Relaxed structures from a DFT study of dicobalt hexacarbonyl tert-butylacetylene adsorbed on bare Co(0001)

They can include metastable forms and reference structures, such as a clean host or a free molecule. Learned potentials proposed many of the starting structures, and made any amorphous part.

A slab (C12Co114H10O6, net moment 198.3 μB), relaxed in r2SCAN+rVV10 with the first 56 atoms held:
142
Lattice="13.0347 0 0 -6.5174 11.2884 0 0 0 30" pbc="T T F"
Co 3.724 0.537 5
Co 10.242 0.537 5
Co -0.466 1.344 5
Co 6.052 1.344 5
Co 1.862 2.15 5
Co 8.38 2.15 5
Co 4.19 2.957 5
Co 10.707 2.957 5
Co 0 3.763 5
Co 6.517 3.763 5
Co 2.328 4.569 5
Co 8.845 4.569 5
Co -1.862 5.375 5
Co 4.655 5.375 5
Co 0.466 6.182 5
Co 6.983 6.182 5
Co -3.724 6.988 5
Co 2.793 6.988 5
Co -1.397 7.794 5
Co 5.121 7.794 5
Co 0.931 8.601 5
Co 7.448 8.601 5
Co -3.259 9.407 5
Co 3.259 9.407 5
Co -0.931 10.213 5
Co 5.586 10.213 5
Co -5.121 11.02 5
Co 1.397 11.02 5
Co 5.121 0.269 7.001
Co 11.638 0.269 7.001
Co 0.931 1.075 7.001
Co 7.448 1.075 7.001
Co 3.259 1.881 7.001
Co 9.776 1.881 7.001
Co -0.931 2.688 7.001
Co 5.586 2.688 7.001
Co 1.397 3.494 7.001
Co 7.914 3.494 7.001
Co 3.724 4.3 7.001
Co 10.242 4.3 7.001
Co -0.466 5.107 7.001
Co 6.052 5.107 7.001
Co 1.862 5.913 7.001
Co 8.38 5.913 7.001
Co -2.328 6.719 7.001
Co 4.19 6.719 7.001
Co 0 7.526 7.001
Co 6.517 7.526 7.001
Co -4.19 8.332 7.001
Co 2.328 8.332 7.001
Co -1.862 9.138 7.001
Co 4.655 9.138 7.001
Co 0.466 9.945 7.001
Co 6.983 9.945 7.001
Co -3.724 10.751 7.001
Co 2.793 10.751 7.001
Co 3.726 0.534 9.045
Co 10.25 0.55 9.047
Co -0.462 1.345 9.042
Co 6.061 1.345 9.049
Co 0.015 3.755 9.038
Co 2.34 4.565 9.044
Co 0.47 6.193 9.048
Co 2.797 6.987 9.034
Co 5.119 7.805 9.044
Co 0.937 8.607 9.047
Co 3.277 9.421 9.048
Co 1.402 11.03 9.048
Co 1.871 2.141 9.052
Co 8.384 2.168 9.053
Co 4.198 2.952 9.052
Co 10.703 2.984 9.069
Co 6.524 3.772 9.058
Co 8.849 4.613 9.116
Co -1.857 5.376 9.059
Co 4.686 5.372 9.057
Co 7.01 6.184 9.112
Co -3.711 6.994 9.069
Co -1.384 7.811 9.094
Co 7.442 8.606 9.069
Co -3.234 9.414 9.053
Co -0.933 10.211 9.073
Co 5.608 10.208 9.107
Co -5.124 11.003 9.076
Co -0.408 5.074 10.935
Co 4.161 6.694 10.932
Co 2.341 8.336 10.93
Co 5.131 0.265 10.967
Co 11.655 0.31 10.976
Co 0.937 1.072 10.967
Co 7.446 1.085 10.975
Co 3.261 1.879 10.976
Co 9.777 1.883 10.969
Co -0.918 2.686 10.961
Co 5.584 2.674 10.964
Co 1.416 3.479 10.97
Co 7.912 3.5 10.97
Co 3.728 4.28 10.967
Co 1.888 5.886 10.955
Co -2.261 6.684 11.016
Co 0.074 7.515 11.014
Co 6.444 7.526 11.015
Co -4.172 8.375 10.965
Co 4.606 9.16 11.023
Co 0.47 9.97 10.96
Co -3.709 10.791 11.003
Co 2.786 10.779 10.957
Co 10.236 4.291 11.054
Co 6.057 5.078 11.052
Co -1.822 9.12 11.15
Co 6.98 9.936 11.182
Co 8.418 6.056 11.328
C -3.959 9.557 12.541
C -3.147 5.742 12.595
C 6.939 6.33 12.57
C -1.241 7.971 12.61
C 5.954 9.107 12.615
H -3.655 10.722 12.62
O 6.301 5.446 13.137
Co -3.004 7.595 13.128
O -0.159 7.754 13.133
Co 7.458 8.117 13.13
O 10.143 4.691 13.17
O 4.882 9.335 13.151
C -4.045 9.109 13.847
H 2.047 0.573 14.094
H -2.076 10.91 14.161
C -2.508 7.063 14.702
C 6.794 7.743 14.691
H -5.797 10.937 14.815
C -4.752 11.23 14.941
C -3.846 9.992 15.076
C -2.375 10.442 15.103
H -1.703 9.602 15.289
O -2.106 6.646 15.687
O 6.265 7.431 15.654
H 1.844 0.548 15.845
H -2.234 11.173 15.902
C -4.187 9.307 16.4
H -3.747 8.316 16.489
H -5.263 9.22 16.538
H -3.803 9.914 17.222

The free adsorbate (C12Co2H10O6), relaxed in r2SCAN+rVV10:
30
C12Co2H10O6
C -0.717 2.441 0.436
C 0.268 1.301 0.735
C 1.704 1.824 0.58
C 0.059 0.808 2.165
C 0.05 0.209 -0.269
C 0.031 -0.014 -1.593
Co -1.449 -0.96 -0.765
C -1.925 -1.669 0.799
O -2.226 -2.122 1.804
C -1.946 -2.133 -2.015
O -2.262 -2.869 -2.828
C -2.729 0.207 -1.012
O -3.574 0.954 -1.2
Co 0.94 -1.486 -0.713
C 2.596 -0.965 -0.93
O 3.678 -0.638 -1.101
C 1.038 -2.294 0.874
O 1.102 -2.807 1.892
C 0.936 -2.789 -1.933
O 0.938 -3.611 -2.725
H -0.515 3.282 1.103
H -1.746 2.122 0.601
H -0.621 2.787 -0.594
H 1.902 2.142 -0.446
H 1.854 2.681 1.24
H 2.43 1.057 0.851
H -0.96 0.448 2.31
H 0.747 -0.004 2.405
H 0.236 1.621 2.871
H 0.161 0.477 -2.543

A slab (C12Co114H10O6, net moment 182.4 μB), relaxed in rev-vdW-DF2 with the first 56 atoms held:
142
Lattice="13.0856 0 0 -6.5428 11.3324 0 0 0 30.117" pbc="T T F"
Co 3.738 0.539 5.019
Co 10.282 0.539 5.019
Co -0.468 1.349 5.019
Co 6.076 1.349 5.019
Co 1.869 2.158 5.019
Co 8.413 2.158 5.019
Co 4.206 2.969 5.019
Co 10.749 2.969 5.019
Co 0 3.778 5.019
Co 6.542 3.778 5.019
Co 2.337 4.587 5.019
Co 8.879 4.587 5.019
Co -1.869 5.396 5.019
Co 4.673 5.396 5.019
Co 0.468 6.206 5.019
Co 7.01 6.206 5.019
Co -3.739 7.015 5.019
Co 2.804 7.015 5.019
Co -1.402 7.824 5.019
Co 5.141 7.824 5.019
Co 0.935 8.634 5.019
Co 7.477 8.634 5.019
Co -3.272 9.444 5.019
Co 3.272 9.444 5.019
Co -0.935 10.253 5.019
Co 5.608 10.253 5.019
Co -5.141 11.063 5.019
Co 1.402 11.063 5.019
Co 5.141 0.27 7.028
Co 11.683 0.27 7.028
Co 0.935 1.079 7.028
Co 7.477 1.079 7.028
Co 3.272 1.888 7.028
Co 9.814 1.888 7.028
Co -0.935 2.698 7.028
Co 5.608 2.698 7.028
Co 1.402 3.508 7.028
Co 7.945 3.508 7.028
Co 3.738 4.317 7.028
Co 10.282 4.317 7.028
Co -0.468 5.127 7.028
Co 6.076 5.127 7.028
Co 1.869 5.936 7.028
Co 8.413 5.936 7.028
Co -2.337 6.745 7.028
Co 4.206 6.745 7.028
Co 0 7.555 7.028
Co 6.542 7.555 7.028
Co -4.206 8.364 7.028
Co 2.337 8.364 7.028
Co -1.869 9.174 7.028
Co 4.673 9.174 7.028
Co 0.468 9.984 7.028
Co 7.01 9.984 7.028
Co -3.739 10.793 7.028
Co 2.804 10.793 7.028
Co -3.252 9.445 9.049
Co 3.74 0.534 9.053
Co 10.282 0.544 9.06
Co -0.466 1.35 9.062
Co 6.074 1.346 9.064
Co 1.874 2.15 9.061
Co 8.412 2.169 9.065
Co 4.207 2.962 9.066
Co 10.741 2.985 9.073
Co 0.008 3.77 9.055
Co 6.541 3.785 9.075
Co 2.342 4.58 9.062
Co 8.878 4.622 9.117
Co -1.872 5.388 9.066
Co 4.692 5.391 9.072
Co 0.467 6.212 9.056
Co 7.023 6.206 9.094
Co -3.727 7.02 9.07
Co 2.801 7.009 9.051
Co -1.397 7.829 9.087
Co 5.132 7.834 9.054
Co 0.935 8.637 9.058
Co 7.472 8.634 9.062
Co 3.276 9.449 9.056
Co -0.941 10.242 9.081
Co 5.62 10.247 9.097
Co -5.148 11.046 9.067
Co 1.399 11.069 9.063
Co 5.149 0.266 10.998
Co 11.685 0.304 10.998
Co 0.926 1.082 10.998
Co 7.47 1.089 11.007
Co 3.272 1.888 11.003
Co 9.811 1.876 10.998
Co -0.926 2.694 10.995
Co 5.595 2.676 11
Co 1.417 3.487 11.005
Co 7.938 3.491 11.001
Co 3.739 4.295 11.004
Co -0.42 5.088 10.97
Co 1.887 5.903 10.989
Co 4.166 6.721 10.971
Co 0.076 7.542 11.025
Co 6.46 7.55 11.036
Co -4.199 8.423 10.985
Co 2.342 8.363 10.97
Co 4.609 9.197 11.03
Co 0.476 10.007 10.99
Co -3.733 10.832 11.013
Co 2.781 10.815 10.992
Co 10.276 4.288 11.06
Co 6.076 5.088 11.072
Co -2.259 6.706 11.052
Co 6.99 9.977 11.146
Co -1.843 9.164 11.159
Co 8.448 6.066 11.26
C 6.981 6.397 12.54
C -1.272 7.926 12.549
C -3.977 9.619 12.526
C -3.222 5.759 12.561
C 5.993 9.178 12.587
H -3.822 10.852 12.602
O 10.101 4.695 13.145
O 6.384 5.478 13.122
Co -3.041 7.624 13.137
O -0.182 7.742 13.108
Co 7.507 8.19 13.131
O 4.915 9.414 13.134
C -4.019 9.182 13.844
H 4.121 0.106 14.045
H 1.543 0.376 14.124
C -2.549 7.036 14.706
C 6.827 7.854 14.703
H -1.649 10.07 14.887
C -2.474 10.798 14.94
C -3.838 10.082 15.068
C -4.971 11.133 15.063
H -5.955 10.66 15.199
O -2.162 6.552 15.676
O 6.292 7.595 15.689
H 4.231 0.106 15.819
H 1.728 0.512 15.886
C -3.859 9.344 16.411
H -4.743 8.709 16.533
H -2.963 8.729 16.553
H -3.872 10.087 17.223

A slab (C12Co114H10O6, net moment 185.8 μB), relaxed in vdW-DF2 with the first 56 atoms held:
142
Lattice="13.4975 0 0 -6.7487 11.6892 0 0 0 31.065" pbc="T T F"
Co 3.856 0.556 5.177
Co 10.606 0.556 5.177
Co -0.483 1.392 5.177
Co 6.267 1.392 5.177
Co 1.928 2.226 5.177
Co 8.678 2.226 5.177
Co 4.339 3.062 5.177
Co 11.087 3.062 5.177
Co 0 3.897 5.177
Co 6.748 3.897 5.177
Co 2.411 4.731 5.177
Co 9.159 4.731 5.177
Co -1.928 5.566 5.177
Co 4.82 5.566 5.177
Co 0.482 6.402 5.177
Co 7.231 6.402 5.177
Co -3.856 7.236 5.177
Co 2.892 7.236 5.177
Co -1.447 8.071 5.177
Co 5.303 8.071 5.177
Co 0.964 8.906 5.177
Co 7.712 8.906 5.177
Co -3.375 9.741 5.177
Co 3.375 9.741 5.177
Co -0.964 10.576 5.177
Co 5.784 10.576 5.177
Co -5.303 11.411 5.177
Co 1.447 11.411 5.177
Co 5.303 0.279 7.249
Co 12.051 0.279 7.249
Co 0.964 1.113 7.249
Co 7.712 1.113 7.249
Co 3.375 1.948 7.249
Co 10.123 1.948 7.249
Co -0.964 2.783 7.249
Co 5.784 2.783 7.249
Co 1.447 3.618 7.249
Co 8.195 3.618 7.249
Co 3.856 4.453 7.249
Co 10.606 4.453 7.249
Co -0.483 5.288 7.249
Co 6.267 5.288 7.249
Co 1.928 6.123 7.249
Co 8.677 6.123 7.249
Co -2.411 6.957 7.249
Co 4.339 6.957 7.249
Co 0 7.793 7.249
Co 6.748 7.793 7.249
Co -4.339 8.628 7.249
Co 2.411 8.628 7.249
Co -1.928 9.462 7.249
Co 4.82 9.462 7.249
Co 0.483 10.298 7.249
Co 7.231 10.298 7.249
Co -3.856 11.133 7.249
Co 2.892 11.133 7.249
Co 3.854 0.552 9.339
Co 10.609 0.561 9.346
Co -0.479 1.397 9.343
Co 6.273 1.389 9.345
Co 1.933 2.225 9.346
Co 6.751 3.9 9.349
Co 9.164 4.737 9.334
Co 4.824 5.561 9.348
Co 0.496 6.396 9.344
Co 2.907 7.233 9.348
Co 0.974 8.906 9.343
Co 3.385 9.739 9.341
Co 1.452 11.411 9.349
Co 8.68 2.229 9.35
Co 4.346 3.056 9.353
Co 11.089 3.072 9.351
Co 0.002 3.9 9.35
Co 2.417 4.724 9.354
Co -1.929 5.598 9.381
Co 7.231 6.428 9.367
Co -3.833 7.273 9.391
Co -1.45 8.072 9.385
Co 5.338 8.066 9.371
Co 7.73 8.912 9.411
Co -3.351 9.725 9.393
Co -0.972 10.558 9.375
Co 5.809 10.574 9.371
Co -5.308 11.383 9.376
Co 5.318 0.307 11.322
Co 12.022 0.323 11.329
Co 0.963 1.149 11.323
Co 7.72 1.123 11.348
Co 10.113 1.949 11.344
Co 3.378 1.968 11.34
Co -0.957 2.791 11.341
Co 5.786 2.775 11.35
Co 8.194 3.607 11.328
Co 10.61 4.421 11.334
Co 6.253 5.249 11.337
Co -0.454 5.274 11.343
Co 1.947 6.107 11.349
Co 8.678 6.122 11.288
Co 4.326 6.941 11.338
Co 0.045 7.745 11.32
Co 2.423 8.613 11.332
Co 4.786 9.437 11.319
Co 0.534 10.318 11.329
Co 2.897 11.136 11.335
Co -3.84 11.176 11.338
Co 1.454 3.62 11.355
Co 3.856 4.442 11.351
Co -2.427 6.917 11.536
Co 6.738 7.748 11.532
Co -4.308 8.711 11.52
Co -1.795 9.449 11.529
Co 7.131 10.34 11.525
H -3.843 11.133 13.049
C -4.069 10.005 13.152
C -2.866 6.363 13.273
C 6.972 7.075 13.263
C -1.069 9.287 13.267
C 6.395 10.477 13.259
Co -2.84 8.36 13.747
Co 7.678 8.94 13.743
O -3.105 5.428 13.968
O 6.864 6.112 13.955
O -0.157 9.547 13.984
O 5.653 11.069 13.975
C -4.124 9.719 14.508
H 4.404 0.142 14.695
H 1.822 0.678 14.685
C -2.184 7.83 15.334
C 6.86 8.687 15.322
C 1.763 0.137 15.635
C -2.516 11.32 15.648
C -3.935 10.676 15.712
H -1.725 10.584 15.787
H -6.004 11.459 15.757
O -1.708 7.459 16.315
O 6.274 8.516 16.298
H 4.32 0.375 16.443
H 1.961 0.853 16.436
C -4.091 9.965 17.08
H -3.371 9.16 17.208
H -5.09 9.556 17.217
H -3.919 10.691 17.88

The free adsorbate (C12Co2H10O6), relaxed in rev-vdW-DF2:
30
C12Co2H10O6
C -0.175 2.05 1.513
C 0.251 1.499 0.137
C -0.332 2.407 -0.964
C 1.781 1.494 0.04
C -0.325 0.119 -0.024
C -1.497 -0.524 -0.182
Co -0.388 -1.522 1.081
C 1.327 -1.681 1.594
O 2.418 -1.774 1.948
C -1.056 -3.188 1.114
O -1.49 -4.253 1.139
C -1.136 -0.942 2.564
O -1.653 -0.582 3.528
Co -0.173 -1.328 -1.366
C -0.407 -0.426 -2.858
O -0.568 0.134 -3.853
C 1.588 -1.65 -1.464
O 2.718 -1.86 -1.52
C -1.006 -2.842 -1.869
O -1.568 -3.788 -2.203
H 0.171 3.089 1.616
H 0.267 1.46 2.328
H -1.269 2.038 1.626
H -1.432 2.409 -0.935
H 0.019 3.439 -0.815
H -0.01 2.082 -1.962
H 2.228 0.854 0.813
H 2.113 1.131 -0.943
H 2.17 2.513 0.177
H -2.568 -0.358 -0.259

The free adsorbate (C12Co2H10O6), relaxed in vdW-DF2:
30
C12Co2H10O6
C -0.35 2.122 1.463
C 0.254 1.519 0.16
C -0.153 2.425 -1.041
C 1.796 1.486 0.278
C -0.329 0.133 -0.053
C -1.483 -0.488 -0.319
Co -0.52 -1.54 1.084
C 1.191 -1.758 1.747
O 2.255 -1.876 2.168
C -1.262 -3.232 1.056
O -1.724 -4.285 1.036
C -1.385 -0.91 2.543
O -1.963 -0.519 3.46
Co -0.057 -1.353 -1.416
C -0.167 -0.427 -2.967
O -0.249 0.143 -3.965
C 1.753 -1.7 -1.361
O 2.882 -1.917 -1.31
C -0.872 -2.913 -1.988
O -1.406 -3.865 -2.351
H -0.001 3.15 1.584
H -0.039 1.553 2.34
H -1.442 2.132 1.425
H -1.238 2.444 -1.17
H 0.189 3.446 -0.86
H 0.3 2.078 -1.97
H 2.115 0.869 1.12
H 2.251 1.087 -0.63
H 2.181 2.496 0.435
H -2.529 -0.299 -0.497
